Relaxed structures from a DFT study of cyclo[C(CH2CH3)CHCH(O)CHCHCH] adsorbed on Mo(111)

They can include metastable forms and reference structures, such as a clean host or a free molecule. Learned potentials proposed many of the starting structures, and made any amorphous part.

A slab (C8H10Mo84O), relaxed in rev-vdW-DF2 with the first 42 atoms held:
103
Lattice="11.7814 0 0 -5.8907 10.203 0 0 0 27.5" pbc="T T F"
Mo 9.257 0.486 6
Mo 1.683 1.943 6
Mo 5.891 3.401 6
Mo -1.683 4.859 6
Mo 2.525 6.316 6
Mo 6.732 7.774 6
Mo -0.841 9.231 6
Mo 6.732 0.972 6.909
Mo -0.841 2.429 6.909
Mo 3.366 3.887 6.909
Mo 7.574 5.344 6.909
Mo 0 6.802 6.909
Mo 4.208 8.26 6.909
Mo -3.366 9.717 6.909
Mo 0 0 7.818
Mo 4.208 1.458 7.818
Mo 8.415 2.915 7.818
Mo 0.842 4.373 7.818
Mo 5.049 5.83 7.818
Mo -2.525 7.288 7.818
Mo 1.683 8.745 7.818
Mo 9.257 0.486 8.727
Mo 1.683 1.943 8.727
Mo 5.891 3.401 8.727
Mo -1.683 4.859 8.727
Mo 2.525 6.316 8.727
Mo 6.732 7.774 8.727
Mo -0.841 9.231 8.727
Mo 6.732 0.972 9.636
Mo -0.841 2.429 9.636
Mo 3.366 3.887 9.636
Mo 7.574 5.344 9.636
Mo 0 6.802 9.636
Mo 4.208 8.26 9.636
Mo -3.366 9.717 9.636
Mo 0 0 10.545
Mo 4.208 1.458 10.545
Mo 8.415 2.915 10.545
Mo 0.842 4.373 10.545
Mo 5.049 5.83 10.545
Mo -2.525 7.288 10.545
Mo 1.683 8.745 10.545
Mo 9.258 0.48 11.461
Mo 1.682 1.944 11.462
Mo 5.887 3.399 11.459
Mo -1.683 4.866 11.464
Mo 2.523 6.324 11.467
Mo 6.735 7.767 11.472
Mo -0.844 9.231 11.475
Mo 6.74 0.962 12.383
Mo -0.846 2.429 12.373
Mo 3.355 3.893 12.368
Mo 7.577 5.341 12.393
Mo 0.002 6.805 12.385
Mo 4.208 8.25 12.395
Mo -3.358 9.712 12.401
Mo 4.204 1.464 13.295
Mo 8.414 2.899 13.264
Mo 0.848 4.377 13.293
Mo 5.045 5.821 13.292
Mo -2.553 7.266 13.32
Mo 1.664 8.78 13.31
Mo -5.882 10.195 13.296
Mo 9.259 0.476 14.222
Mo 1.685 1.957 14.226
Mo 5.907 3.385 14.15
Mo -1.684 4.851 14.235
Mo 2.539 6.318 14.271
Mo 6.696 7.738 14.281
Mo -0.849 9.24 14.271
Mo -0.846 2.421 15.004
Mo -0.004 6.806 15.013
Mo 4.182 8.295 15.028
Mo -3.358 9.725 15.028
Mo 3.353 3.882 15.08
Mo 7.557 5.28 15.137
Mo 6.695 1.036 15.159
Mo 0.018 0.006 15.74
Mo 0.772 4.401 15.749
Mo 4.201 1.492 15.799
Mo 8.531 2.899 15.828
Mo 5.051 5.845 15.77
Mo -2.501 7.314 15.756
Mo 1.686 8.692 15.768
O 3.941 3.196 17.034
C 5.902 1.86 17.333
C 6.094 4.475 17.287
C 7.549 4.271 17.543
C 7.347 1.759 17.635
C 5.263 3.229 17.64
H 1.466 9.81 17.828
H 5.349 1.072 17.9
H 5.752 5.324 17.941
C 8.043 2.978 17.95
H 8.098 5.125 17.953
H 8.928 0.379 18.144
C 7.844 0.493 18.309
H 8.996 2.918 18.489
H 5.084 3.27 18.738
C 7.511 0.436 19.805
H 6.428 0.527 19.976
H 1.955 9.688 20.244
H 8.009 1.256 20.343

A slab (C8H10Mo84O), relaxed in rev-vdW-DF2 with the first 42 atoms held:
103
Lattice="11.7814 0 0 -5.8907 10.203 0 0 0 27.5" pbc="T T F"
Mo 9.257 0.486 6
Mo 1.683 1.943 6
Mo 5.891 3.401 6
Mo -1.683 4.859 6
Mo 2.525 6.316 6
Mo 6.732 7.774 6
Mo -0.841 9.231 6
Mo 6.732 0.972 6.909
Mo -0.841 2.429 6.909
Mo 3.366 3.887 6.909
Mo 7.574 5.344 6.909
Mo 0 6.802 6.909
Mo 4.208 8.26 6.909
Mo -3.366 9.717 6.909
Mo 0 0 7.818
Mo 4.208 1.458 7.818
Mo 8.415 2.915 7.818
Mo 0.842 4.373 7.818
Mo 5.049 5.83 7.818
Mo -2.525 7.288 7.818
Mo 1.683 8.745 7.818
Mo 9.257 0.486 8.727
Mo 1.683 1.943 8.727
Mo 5.891 3.401 8.727
Mo -1.683 4.859 8.727
Mo 2.525 6.316 8.727
Mo 6.732 7.774 8.727
Mo -0.841 9.231 8.727
Mo 6.732 0.972 9.636
Mo -0.841 2.429 9.636
Mo 3.366 3.887 9.636
Mo 7.574 5.344 9.636
Mo 0 6.802 9.636
Mo 4.208 8.26 9.636
Mo -3.366 9.717 9.636
Mo 0 0 10.545
Mo 4.208 1.458 10.545
Mo 8.415 2.915 10.545
Mo 0.842 4.373 10.545
Mo 5.049 5.83 10.545
Mo -2.525 7.288 10.545
Mo 1.683 8.745 10.545
Mo 9.261 0.491 11.473
Mo 1.684 1.941 11.459
Mo 5.891 3.397 11.472
Mo -1.69 4.856 11.466
Mo 2.529 6.321 11.461
Mo 6.728 7.77 11.464
Mo -0.845 9.232 11.463
Mo 6.727 0.976 12.403
Mo -0.848 2.429 12.391
Mo 3.367 3.89 12.382
Mo 7.562 5.338 12.383
Mo 0 6.794 12.374
Mo 4.207 8.26 12.389
Mo -3.371 9.701 12.369
Mo 0.001 0 13.292
Mo 4.195 1.451 13.294
Mo 8.443 2.906 13.32
Mo 0.849 4.379 13.265
Mo 5.021 5.801 13.3
Mo -2.538 7.292 13.292
Mo 1.675 8.759 13.299
Mo 1.674 1.965 14.152
Mo -1.683 4.865 14.238
Mo 2.526 6.32 14.217
Mo -0.862 9.233 14.235
Mo 9.29 0.487 14.288
Mo 5.872 3.397 14.263
Mo 6.71 7.787 14.258
Mo 6.704 0.983 15.033
Mo 7.555 5.342 15.012
Mo -0.003 6.808 15.006
Mo 4.175 8.219 15.023
Mo -0.779 2.437 15.147
Mo -3.365 9.704 15.079
Mo 3.321 3.825 15.161
Mo -2.537 7.216 15.746
Mo 1.659 8.754 15.739
Mo 4.15 1.444 15.798
Mo 8.373 2.925 15.753
Mo 0.786 4.495 15.827
Mo 5.092 5.89 15.784
Mo 5.85 10.171 15.77
O 2.794 0.375 17.03
C 0.61 1.608 17.248
C 2.975 2.737 17.357
C 0.057 2.961 17.523
H 5.046 4.498 17.455
C 2.098 1.5 17.631
C 2.342 4.033 17.688
H 0.029 0.873 17.875
H 3.925 2.615 17.927
H -0.958 3.005 17.931
H 2.867 6.109 17.938
C 0.931 4.028 17.955
C 4.654 4.971 18.398
C 3.134 5.139 18.392
H 0.499 4.869 18.508
H 5.172 5.925 18.589
H 2.121 1.314 18.728
H 4.997 4.262 19.168
H 2.795 5.193 19.444

A slab (C8H10Mo84O), relaxed in rev-vdW-DF2 with the first 42 atoms held:
103
Lattice="11.7814 0 0 -5.8907 10.203 0 0 0 27.5" pbc="T T F"
Mo 9.257 0.486 6
Mo 1.683 1.943 6
Mo 5.891 3.401 6
Mo -1.683 4.859 6
Mo 2.525 6.316 6
Mo 6.732 7.774 6
Mo -0.841 9.231 6
Mo 6.732 0.972 6.909
Mo -0.841 2.429 6.909
Mo 3.366 3.887 6.909
Mo 7.574 5.344 6.909
Mo 0 6.802 6.909
Mo 4.208 8.26 6.909
Mo -3.366 9.717 6.909
Mo 0 0 7.818
Mo 4.208 1.458 7.818
Mo 8.415 2.915 7.818
Mo 0.842 4.373 7.818
Mo 5.049 5.83 7.818
Mo -2.525 7.288 7.818
Mo 1.683 8.745 7.818
Mo 9.257 0.486 8.727
Mo 1.683 1.943 8.727
Mo 5.891 3.401 8.727
Mo -1.683 4.859 8.727
Mo 2.525 6.316 8.727
Mo 6.732 7.774 8.727
Mo -0.841 9.231 8.727
Mo 6.732 0.972 9.636
Mo -0.841 2.429 9.636
Mo 3.366 3.887 9.636
Mo 7.574 5.344 9.636
Mo 0 6.802 9.636
Mo 4.208 8.26 9.636
Mo -3.366 9.717 9.636
Mo 0 0 10.545
Mo 4.208 1.458 10.545
Mo 8.415 2.915 10.545
Mo 0.842 4.373 10.545
Mo 5.049 5.83 10.545
Mo -2.525 7.288 10.545
Mo 1.683 8.745 10.545
Mo 9.253 0.482 11.465
Mo 1.679 1.944 11.464
Mo 5.895 3.406 11.473
Mo -1.682 4.856 11.459
Mo 2.525 6.313 11.471
Mo 6.724 7.771 11.465
Mo -0.836 9.235 11.461
Mo 6.731 0.973 12.394
Mo -0.847 2.413 12.37
Mo 3.361 3.89 12.403
Mo 7.567 5.343 12.392
Mo 0.001 6.806 12.382
Mo 4.198 8.253 12.383
Mo -3.367 9.708 12.376
Mo 11.767 0.005 13.293
Mo 4.197 1.47 13.298
Mo 8.418 2.915 13.292
Mo 0.829 4.367 13.296
Mo 5.075 5.817 13.319
Mo -2.52 7.295 13.266
Mo 1.656 8.716 13.305
Mo 1.662 1.946 14.236
Mo -1.691 4.882 14.152
Mo 6.73 7.776 14.237
Mo -0.845 9.236 14.214
Mo 9.236 0.498 14.265
Mo 5.925 3.398 14.287
Mo 2.508 6.31 14.265
Mo 6.7 0.932 15.023
Mo 3.34 3.893 15.033
Mo 4.194 8.252 15.01
Mo -3.377 9.719 15.007
Mo -0.84 2.42 15.083
Mo 7.63 5.351 15.144
Mo -0.048 6.744 15.153
Mo 4.183 1.466 15.74
Mo 5.88 10.13 15.748
Mo 8.379 2.891 15.771
Mo 0.787 4.366 15.799
Mo 5 5.838 15.756
Mo -2.591 7.402 15.831
Mo 1.722 8.776 15.762
O -0.562 3.297 17.031
C 9.029 4.513 17.259
C -0.402 5.668 17.338
C -3.316 5.864 17.527
C -1.261 4.421 17.63
C -1.049 6.955 17.689
H 0.766 8.122 17.824
H -1.229 9.774 17.78
H 8.46 3.777 17.896
H 0.552 5.576 17.913
H 7.447 5.901 17.928
C -2.454 6.934 17.971
C -0.181 7.979 18.404
H -2.906 7.776 18.504
H -1.224 4.243 18.728
C -0.805 9.335 18.703
H -0.049 10.03 19.097
H 0.169 7.519 19.351
H -1.611 9.259 19.447

A slab (C8H10Mo84O), relaxed in rev-vdW-DF2 with the first 42 atoms held:
103
Lattice="11.7814 0 0 -5.8907 10.203 0 0 0 27.5" pbc="T T F"
Mo 9.257 0.486 6
Mo 1.683 1.943 6
Mo 5.891 3.401 6
Mo -1.683 4.859 6
Mo 2.525 6.316 6
Mo 6.732 7.774 6
Mo -0.841 9.231 6
Mo 6.732 0.972 6.909
Mo -0.841 2.429 6.909
Mo 3.366 3.887 6.909
Mo 7.574 5.344 6.909
Mo 0 6.802 6.909
Mo 4.208 8.26 6.909
Mo -3.366 9.717 6.909
Mo 0 0 7.818
Mo 4.208 1.458 7.818
Mo 8.415 2.915 7.818
Mo 0.842 4.373 7.818
Mo 5.049 5.83 7.818
Mo -2.525 7.288 7.818
Mo 1.683 8.745 7.818
Mo 9.257 0.486 8.727
Mo 1.683 1.943 8.727
Mo 5.891 3.401 8.727
Mo -1.683 4.859 8.727
Mo 2.525 6.316 8.727
Mo 6.732 7.774 8.727
Mo -0.841 9.231 8.727
Mo 6.732 0.972 9.636
Mo -0.841 2.429 9.636
Mo 3.366 3.887 9.636
Mo 7.574 5.344 9.636
Mo 0 6.802 9.636
Mo 4.208 8.26 9.636
Mo -3.366 9.717 9.636
Mo 0 0 10.545
Mo 4.208 1.458 10.545
Mo 8.415 2.915 10.545
Mo 0.842 4.373 10.545
Mo 5.049 5.83 10.545
Mo -2.525 7.288 10.545
Mo 1.683 8.745 10.545
Mo 9.258 0.482 11.463
Mo 1.682 1.942 11.473
Mo 5.884 3.405 11.457
Mo -1.677 4.865 11.463
Mo 2.523 6.318 11.466
Mo 6.731 7.771 11.469
Mo -0.842 9.23 11.474
Mo 6.739 0.956 12.381
Mo -0.845 2.427 12.395
Mo 3.351 3.89 12.394
Mo 7.579 5.352 12.367
Mo -0.001 6.8 12.387
Mo 4.202 8.255 12.393
Mo -3.368 9.717 12.404
Mo 8.412 2.925 13.248
Mo 11.777 0 13.302
Mo 4.204 1.453 13.294
Mo 0.859 4.362 13.303
Mo 5.048 5.832 13.296
Mo -2.555 7.266 13.309
Mo 1.668 8.759 13.298
Mo 5.924 3.4 14.116
Mo -1.697 4.836 14.224
Mo 9.237 0.505 14.255
Mo 1.702 1.948 14.289
Mo 2.525 6.311 14.28
Mo 6.699 7.756 14.271
Mo -0.864 9.233 14.282
Mo -0.861 2.442 15.035
Mo -0.021 6.787 15.007
Mo 4.179 8.279 15.029
Mo -3.387 9.689 15.037
Mo 6.756 0.987 15.081
Mo 3.386 3.892 15.1
Mo 7.532 5.299 15.125
Mo 11.769 0.004 15.743
Mo 1.671 8.7 15.748
Mo 4.197 1.447 15.759
Mo 0.809 4.392 15.752
Mo 5.021 5.882 15.78
Mo -2.498 7.319 15.757
Mo 8.429 2.914 15.898
O 4.442 3.178 16.928
C 6.384 4.755 17.27
C 6.685 2.24 17.358
H 6.199 1.255 17.536
C 7.866 4.7 17.458
C 5.715 3.409 17.597
H 8.354 5.671 17.654
H 5.965 5.584 17.905
H 8.252 0.199 18.15
H 10.576 1.208 18.05
C 7.966 2.306 18.052
C 8.554 3.592 18.087
H 9.525 3.77 18.55
H 5.45 3.416 18.677
C 8.523 1.09 18.75
C 10.026 1.085 19.003
H 10.337 0.136 19.463
H 7.989 0.977 19.714
H 10.339 1.901 19.672

A slab (C8H10Mo84O), relaxed in rev-vdW-DF2 with the first 42 atoms held:
103
Lattice="11.7814 0 0 -5.8907 10.203 0 0 0 27.5" pbc="T T F"
Mo 9.257 0.486 6
Mo 1.683 1.943 6
Mo 5.891 3.401 6
Mo -1.683 4.859 6
Mo 2.525 6.316 6
Mo 6.732 7.774 6
Mo -0.841 9.231 6
Mo 6.732 0.972 6.909
Mo -0.841 2.429 6.909
Mo 3.366 3.887 6.909
Mo 7.574 5.344 6.909
Mo 0 6.802 6.909
Mo 4.208 8.26 6.909
Mo -3.366 9.717 6.909
Mo 0 0 7.818
Mo 4.208 1.458 7.818
Mo 8.415 2.915 7.818
Mo 0.842 4.373 7.818
Mo 5.049 5.83 7.818
Mo -2.525 7.288 7.818
Mo 1.683 8.745 7.818
Mo 9.257 0.486 8.727
Mo 1.683 1.943 8.727
Mo 5.891 3.401 8.727
Mo -1.683 4.859 8.727
Mo 2.525 6.316 8.727
Mo 6.732 7.774 8.727
Mo -0.841 9.231 8.727
Mo 6.732 0.972 9.636
Mo -0.841 2.429 9.636
Mo 3.366 3.887 9.636
Mo 7.574 5.344 9.636
Mo 0 6.802 9.636
Mo 4.208 8.26 9.636
Mo -3.366 9.717 9.636
Mo 0 0 10.545
Mo 4.208 1.458 10.545
Mo 8.415 2.915 10.545
Mo 0.842 4.373 10.545
Mo 5.049 5.83 10.545
Mo -2.525 7.288 10.545
Mo 1.683 8.745 10.545
Mo 9.257 0.479 11.461
Mo 1.677 1.945 11.466
Mo 5.883 3.397 11.458
Mo -1.678 4.864 11.465
Mo 2.526 6.318 11.472
Mo 6.736 7.769 11.472
Mo -0.844 9.233 11.47
Mo 6.734 0.958 12.366
Mo -0.85 2.428 12.389
Mo 3.347 3.876 12.393
Mo 7.583 5.349 12.384
Mo 0.006 6.8 12.389
Mo 4.205 8.247 12.396
Mo -3.371 9.715 12.395
Mo 8.408 2.896 13.247
Mo 4.198 1.453 13.295
Mo 0.849 4.369 13.304
Mo 5.05 5.829 13.295
Mo -2.533 7.279 13.302
Mo 1.663 8.778 13.3
Mo 5.88 10.2 13.302
Mo 5.918 3.377 14.118
Mo 9.232 0.501 14.223
Mo 1.67 1.95 14.279
Mo -1.709 4.838 14.258
Mo 2.545 6.315 14.279
Mo 6.716 7.763 14.282
Mo -0.857 9.247 14.259
Mo -0.886 2.422 15.033
Mo 0.007 6.805 15.018
Mo 4.191 8.281 15.035
Mo -3.385 9.71 15.029
Mo 6.698 1.032 15.125
Mo 3.372 3.869 15.094
Mo 7.6 5.313 15.081
Mo 11.774 0.001 15.747
Mo 0.802 4.379 15.747
Mo -2.497 7.301 15.746
Mo 4.147 1.415 15.78
Mo 5.025 5.837 15.753
Mo 1.687 8.657 15.785
Mo 8.431 2.889 15.915
O 4.63 4.12 16.915
C 5.856 1.944 17.279
C 7.052 4.179 17.359
H 6.976 5.277 17.518
H 0.57 9.566 17.457
C 7.213 1.392 17.574
C 5.723 3.447 17.594
H 2.395 9.721 17.706
H 5.097 1.354 17.872
C 8.201 3.619 18.034
C 1.389 10.131 17.982
C 8.267 2.209 18.118
H 9 4.25 18.425
H 9.127 1.718 18.579
H 5.47 3.541 18.672
C 1.173 9.889 19.483
H 1.183 8.811 19.704
H 6.094 0.094 19.804
H 7.853 0.17 20.075
